Relaxed structures from a DFT study of SiH2Cl2 adsorbed on bare wurtzite ZnO(10-10)

They can include metastable forms and reference structures, such as a clean host or a free molecule. Learned potentials proposed many of the starting structures, and made any amorphous part.

A slab (Cl2H2O64SiZn64), relaxed in r2SCAN+rVV10 with the first 64 atoms held:
133
Lattice="12.9027 0 0 0 10.3924 0 0 0 30" pbc="T T F"
O 1.611 1.972 5
O 4.837 1.972 5
O 8.062 1.972 5
O 11.288 1.972 5
O 1.611 7.168 5
O 4.837 7.168 5
O 8.062 7.168 5
O 11.288 7.168 5
Zn 1.607 0.163 5.344
Zn 4.833 0.163 5.344
Zn 8.059 0.163 5.344
Zn 11.284 0.163 5.344
Zn 1.607 5.359 5.344
Zn 4.833 5.359 5.344
Zn 8.059 5.359 5.344
Zn 11.284 5.359 5.344
Zn 3.224 2.578 5.815
Zn 6.45 2.578 5.815
Zn 9.675 2.578 5.815
Zn 12.901 2.578 5.815
Zn 3.224 7.774 5.815
Zn 6.45 7.774 5.815
Zn 9.675 7.774 5.815
Zn 12.901 7.774 5.815
O 3.22 4.541 5.964
O 6.446 4.541 5.964
O 9.671 4.541 5.964
O 12.897 4.541 5.964
O 3.22 9.737 5.964
O 6.446 9.737 5.964
O 9.671 9.737 5.964
O 12.897 9.737 5.964
O 0.003 1.941 7.765
O 3.228 1.941 7.765
O 6.454 1.941 7.765
O 9.68 1.941 7.765
O 0.003 7.137 7.765
O 3.228 7.137 7.765
O 6.454 7.137 7.765
O 9.68 7.137 7.765
Zn -0.001 5.179 7.878
Zn 3.225 5.179 7.878
Zn 6.45 5.179 7.878
Zn 9.676 5.179 7.878
Zn -0.001 10.376 7.878
Zn 3.225 10.376 7.878
Zn 6.45 10.376 7.878
Zn 9.676 10.376 7.878
Zn 1.616 2.556 8.675
Zn 4.841 2.556 8.675
Zn 8.067 2.556 8.675
Zn 11.293 2.556 8.675
Zn 1.616 7.752 8.675
Zn 4.841 7.752 8.675
Zn 8.067 7.752 8.675
Zn 11.293 7.752 8.675
O 1.612 4.53 8.758
O 4.838 4.53 8.758
O 8.064 4.53 8.758
O 11.289 4.53 8.758
O 1.612 9.726 8.758
O 4.838 9.726 8.758
O 8.064 9.726 8.758
O 11.289 9.726 8.758
O 1.618 1.936 10.55
O 4.82 1.932 10.569
O 8.067 1.933 10.565
O 11.306 1.932 10.563
Zn 1.616 5.161 10.631
Zn 4.848 5.168 10.632
Zn 8.065 5.152 10.642
Zn 11.277 5.167 10.631
O 1.619 7.134 10.553
O 4.822 7.146 10.572
O 8.063 7.13 10.564
O 11.3 7.144 10.566
Zn 1.617 10.368 10.617
Zn 4.836 10.352 10.639
Zn 8.072 10.351 10.645
Zn 11.293 10.354 10.634
Zn 6.442 2.577 11.44
Zn 9.69 2.573 11.447
Zn 6.445 7.775 11.446
Zn 9.679 7.778 11.442
Zn 0.025 2.594 11.459
Zn 3.203 2.591 11.478
O 3.233 4.548 11.524
O 6.451 4.537 11.546
O 9.677 4.534 11.547
O 12.896 4.549 11.512
Zn 0.025 7.766 11.462
Zn 3.201 7.769 11.486
O 6.452 9.735 11.546
O 0.02 9.734 11.551
O 3.206 9.737 11.563
O 9.69 9.737 11.562
O 0.041 1.961 13.343
O 0.011 7.13 13.343
Zn 3.273 0.022 13.426
Zn 12.856 0.025 13.402
O 6.449 1.935 13.356
O 9.693 1.929 13.364
O 3.177 1.962 13.373
Zn 12.884 5.132 13.443
O 3.2 7.137 13.381
O 6.44 7.133 13.361
O 9.679 7.134 13.356
Zn 3.243 5.133 13.458
Zn 6.451 5.162 13.496
Zn 9.678 5.163 13.496
Zn 6.467 10.363 13.494
Zn 9.698 10.357 13.52
Zn 4.82 2.731 13.983
Zn 8.071 2.747 13.968
Zn 11.319 2.739 13.984
Zn 4.822 7.934 13.995
Zn 8.059 7.94 13.975
Zn 11.301 7.928 13.97
Zn 1.604 2.723 14.33
O 4.842 4.548 14.305
O 1.609 4.606 14.263
O 8.065 4.558 14.308
O 11.289 4.555 14.305
Zn 1.597 7.513 14.348
O 11.336 9.744 14.322
O 4.831 9.758 14.277
O 8.076 9.752 14.315
O 1.612 9.754 14.391
H 1.455 7.886 15.931
Si 1.512 9.622 16.029
Cl 1.448 1.584 16.333
H 0.237 9.575 16.746
Cl 3.234 9.449 17.116

A slab (Cl2H2O64SiZn64), relaxed in r2SCAN+rVV10 with the first 64 atoms held:
133
Lattice="12.9027 0 0 0 10.3924 0 0 0 30" pbc="T T F"
O 1.611 1.972 5
O 4.837 1.972 5
O 8.062 1.972 5
O 11.288 1.972 5
O 1.611 7.168 5
O 4.837 7.168 5
O 8.062 7.168 5
O 11.288 7.168 5
Zn 1.607 0.163 5.344
Zn 4.833 0.163 5.344
Zn 8.059 0.163 5.344
Zn 11.284 0.163 5.344
Zn 1.607 5.359 5.344
Zn 4.833 5.359 5.344
Zn 8.059 5.359 5.344
Zn 11.284 5.359 5.344
Zn 3.224 2.578 5.815
Zn 6.45 2.578 5.815
Zn 9.675 2.578 5.815
Zn 12.901 2.578 5.815
Zn 3.224 7.774 5.815
Zn 6.45 7.774 5.815
Zn 9.675 7.774 5.815
Zn 12.901 7.774 5.815
O 3.22 4.541 5.964
O 6.446 4.541 5.964
O 9.671 4.541 5.964
O 12.897 4.541 5.964
O 3.22 9.737 5.964
O 6.446 9.737 5.964
O 9.671 9.737 5.964
O 12.897 9.737 5.964
O 0.003 1.941 7.765
O 3.228 1.941 7.765
O 6.454 1.941 7.765
O 9.68 1.941 7.765
O 0.003 7.137 7.765
O 3.228 7.137 7.765
O 6.454 7.137 7.765
O 9.68 7.137 7.765
Zn -0.001 5.179 7.878
Zn 3.225 5.179 7.878
Zn 6.45 5.179 7.878
Zn 9.676 5.179 7.878
Zn -0.001 10.376 7.878
Zn 3.225 10.376 7.878
Zn 6.45 10.376 7.878
Zn 9.676 10.376 7.878
Zn 1.616 2.556 8.675
Zn 4.841 2.556 8.675
Zn 8.067 2.556 8.675
Zn 11.293 2.556 8.675
Zn 1.616 7.752 8.675
Zn 4.841 7.752 8.675
Zn 8.067 7.752 8.675
Zn 11.293 7.752 8.675
O 1.612 4.53 8.758
O 4.838 4.53 8.758
O 8.064 4.53 8.758
O 11.289 4.53 8.758
O 1.612 9.726 8.758
O 4.838 9.726 8.758
O 8.064 9.726 8.758
O 11.289 9.726 8.758
O 8.066 1.922 10.541
O 1.614 1.936 10.564
O 4.844 1.923 10.562
O 11.288 1.922 10.561
Zn 1.614 5.155 10.646
Zn 4.811 5.185 10.615
Zn 8.064 5.177 10.619
Zn 11.319 5.186 10.614
O 1.614 7.134 10.573
O 8.066 7.146 10.559
O 4.861 7.157 10.573
O 11.269 7.159 10.575
Zn 4.843 10.341 10.645
Zn 11.286 10.341 10.645
Zn 1.613 10.35 10.648
Zn 8.066 10.353 10.622
Zn 3.235 2.581 11.445
Zn 6.47 2.563 11.448
Zn 9.662 2.565 11.445
Zn 12.896 2.58 11.445
O 6.437 4.523 11.46
O 9.693 4.525 11.46
Zn 3.237 7.772 11.462
Zn 6.487 7.783 11.505
Zn 9.643 7.782 11.509
Zn 12.895 7.773 11.461
O -0.001 4.543 11.557
O 3.228 4.543 11.557
O 3.23 9.733 11.558
O 12.899 9.733 11.558
O 6.474 9.755 11.586
O 9.656 9.753 11.588
Zn 6.317 5.112 13.338
Zn 9.813 5.112 13.338
O 0.006 1.925 13.356
O 3.221 1.924 13.355
O 6.519 2.008 13.361
O 9.614 2.008 13.354
O 6.448 7.109 13.357
O 9.68 7.111 13.366
O 3.258 7.151 13.385
O 12.874 7.15 13.383
Zn 6.451 0.034 13.457
Zn 9.679 0.036 13.459
Zn 0 5.179 13.513
Zn 3.228 5.18 13.513
Zn 3.227 10.35 13.51
Zn 0 10.351 13.51
Zn 4.848 2.693 13.992
Zn 11.281 2.694 13.993
Zn 1.614 2.76 13.972
Zn 1.615 7.926 13.984
Zn 4.892 7.969 14.017
Zn 11.243 7.971 14.013
O 8.065 4.801 14.153
Zn 8.067 2.874 14.257
O 4.822 4.513 14.32
O 11.308 4.514 14.321
O 1.614 4.57 14.316
O 1.613 9.742 14.318
O 4.875 9.794 14.318
O 11.254 9.795 14.318
Zn 8.064 6.885 14.445
O 8.065 9.96 14.524
Si 8.058 10.092 16.143
Cl 8.113 2.014 16.384
Cl 7.99 7.562 16.53
H 6.761 10.035 16.82
H 9.343 9.973 16.835

A slab (Cl2H2O64SiZn64), relaxed in r2SCAN+rVV10 with the first 64 atoms held:
133
Lattice="12.9027 0 0 0 10.3924 0 0 0 30" pbc="T T F"
O 1.611 1.972 5
O 4.837 1.972 5
O 8.062 1.972 5
O 11.288 1.972 5
O 1.611 7.168 5
O 4.837 7.168 5
O 8.062 7.168 5
O 11.288 7.168 5
Zn 1.607 0.163 5.344
Zn 4.833 0.163 5.344
Zn 8.059 0.163 5.344
Zn 11.284 0.163 5.344
Zn 1.607 5.359 5.344
Zn 4.833 5.359 5.344
Zn 8.059 5.359 5.344
Zn 11.284 5.359 5.344
Zn 3.224 2.578 5.815
Zn 6.45 2.578 5.815
Zn 9.675 2.578 5.815
Zn 12.901 2.578 5.815
Zn 3.224 7.774 5.815
Zn 6.45 7.774 5.815
Zn 9.675 7.774 5.815
Zn 12.901 7.774 5.815
O 3.22 4.541 5.964
O 6.446 4.541 5.964
O 9.671 4.541 5.964
O 12.897 4.541 5.964
O 3.22 9.737 5.964
O 6.446 9.737 5.964
O 9.671 9.737 5.964
O 12.897 9.737 5.964
O 0.003 1.941 7.765
O 3.228 1.941 7.765
O 6.454 1.941 7.765
O 9.68 1.941 7.765
O 0.003 7.137 7.765
O 3.228 7.137 7.765
O 6.454 7.137 7.765
O 9.68 7.137 7.765
Zn -0.001 5.179 7.878
Zn 3.225 5.179 7.878
Zn 6.45 5.179 7.878
Zn 9.676 5.179 7.878
Zn -0.001 10.376 7.878
Zn 3.225 10.376 7.878
Zn 6.45 10.376 7.878
Zn 9.676 10.376 7.878
Zn 1.616 2.556 8.675
Zn 4.841 2.556 8.675
Zn 8.067 2.556 8.675
Zn 11.293 2.556 8.675
Zn 1.616 7.752 8.675
Zn 4.841 7.752 8.675
Zn 8.067 7.752 8.675
Zn 11.293 7.752 8.675
O 1.612 4.53 8.758
O 4.838 4.53 8.758
O 8.064 4.53 8.758
O 11.289 4.53 8.758
O 1.612 9.726 8.758
O 4.838 9.726 8.758
O 8.064 9.726 8.758
O 11.289 9.726 8.758
O 1.598 7.131 10.541
O 4.861 7.125 10.539
O 1.605 1.942 10.551
O 4.833 1.931 10.568
O 8.064 1.923 10.562
O 11.297 1.927 10.56
Zn 1.623 5.161 10.634
Zn 4.85 5.155 10.637
Zn 8.056 5.166 10.642
Zn 11.274 5.178 10.629
O 8.043 7.144 10.588
O 11.306 7.157 10.588
Zn 11.294 10.346 10.64
Zn 1.593 10.375 10.608
Zn 4.865 10.353 10.629
Zn 8.067 10.335 10.654
Zn 0.006 2.616 11.435
Zn 6.451 2.577 11.45
Zn 9.679 2.575 11.44
Zn 3.233 7.784 11.388
Zn 3.209 2.568 11.463
O 3.233 4.515 11.511
O 9.674 4.537 11.543
O 12.893 4.571 11.53
Zn 0.036 7.754 11.504
Zn 6.414 7.757 11.53
Zn 9.669 7.778 11.455
O 3.205 9.754 11.507
O 6.455 4.537 11.562
O 0.022 9.725 11.572
O 6.452 9.722 11.561
O 9.693 9.738 11.571
O 3.239 7.145 13.2
O 0.026 1.942 13.312
Zn 12.858 0 13.422
O 3.171 1.905 13.375
O 6.441 1.901 13.355
O 9.687 1.933 13.359
Zn 3.26 5.184 13.429
O 9.676 7.141 13.379
O 0.059 7.194 13.447
Zn 3.32 10.344 13.362
Zn 6.437 5.177 13.518
Zn 9.669 5.165 13.493
Zn 12.89 5.186 13.462
O 6.372 7.149 13.457
Zn 6.442 10.314 13.52
Zn 9.691 10.359 13.526
Zn 4.816 2.712 13.959
Zn 8.051 2.738 13.959
Zn 11.312 2.751 13.956
Zn 8.028 7.92 13.998
Zn 11.287 7.942 14.006
Zn 1.601 2.77 14.15
O 1.623 4.625 14.239
O 4.825 4.521 14.29
O 8.06 4.55 14.303
O 11.295 4.566 14.294
Zn 1.721 7.564 14.316
Zn 4.714 7.839 14.292
O 4.816 9.725 14.31
O 8.079 9.74 14.322
O 11.331 9.762 14.351
O 1.632 9.752 14.476
Si 1.792 10.138 16.066
Cl 3.075 7.375 16.158
Cl 1.047 1.738 16.319
H 3.179 10.31 16.506
H 0.886 9.37 16.931
